Relaxed crystal structures

Mg6Ag5Tl (Cmmm), relaxed in r2SCAN:
{"group": "Cmmm", "cell": {"a": 4.729, "b": 14.231, "c": 6.715}, "sites": [["Mg", "4k", 0, 0, 0.2398], ["Mg", "8n", 0, 0.3287, 0.2416], ["Ag", "2b", 0.5, 0, 0], ["Ag", "4i", 0, 0.1627, 0], ["Ag", "4j", 0, 0.1704, 0.5], ["Tl", "2c", 0.5, 0, 0.5]]}

LaAg10Zn2 (Fmmm), relaxed in r2SCAN:
{"group": "Fmmm", "cell": {"a": 5.358, "b": 13.32, "c": 13.475}, "sites": [["La", "4a", 0, 0, 0], ["Ag", "8e", 0.25, 0.25, 0], ["Ag", "16m", 0, 0.107, 0.3867], ["Ag", "16m", 0, 0.1726, 0.1784], ["Zn", "8d", 0.25, 0, 0.25]]}

LaAg10Zn2 (C2/m), relaxed in r2SCAN:
{"group": "C2/m", "cell": {"a": 10.717, "b": 9.497, "c": 5.299, "beta": 117.17}, "sites": [["La", "2a", 0, 0, 0], ["Zn", "4f", 0.25, 0.25, 0.5], ["Ag", "4e", 0.25, 0.25, 0], ["Ag", "4i", 0.354, 0, 0.3351], ["Ag", "4g", 0, 0.3529, 0], ["Ag", "4i", 0.7812, 0, 0.3061], ["Ag", "4h", 0, 0.2189, 0.5]]}

Mg6Ag5Tl (P4/mmm), relaxed in r2SCAN:
{"group": "P4/mmm", "cell": {"a": 3.334, "c": 20.494}, "sites": [["Tl", "1a", 0, 0, 0], ["Ag", "2g", 0, 0, 0.1823], ["Ag", "2g", 0, 0, 0.3406], ["Ag", "1b", 0, 0, 0.5], ["Mg", "2h", 0.5, 0.5, 0.1027], ["Mg", "2h", 0.5, 0.5, 0.2615], ["Mg", "2h", 0.5, 0.5, 0.4206]]}

CaAg4Al (Cmmm), relaxed in revTPSS:
{"group": "Cmmm", "cell": {"a": 5.644, "b": 9.163, "c": 4.551}, "sites": [["Ca", "2a", 0, 0, 0], ["Ag", "4f", 0.25, 0.25, 0.5], ["Ag", "4i", 0, 0.343, 0], ["Al", "2c", 0.5, 0, 0.5]]}
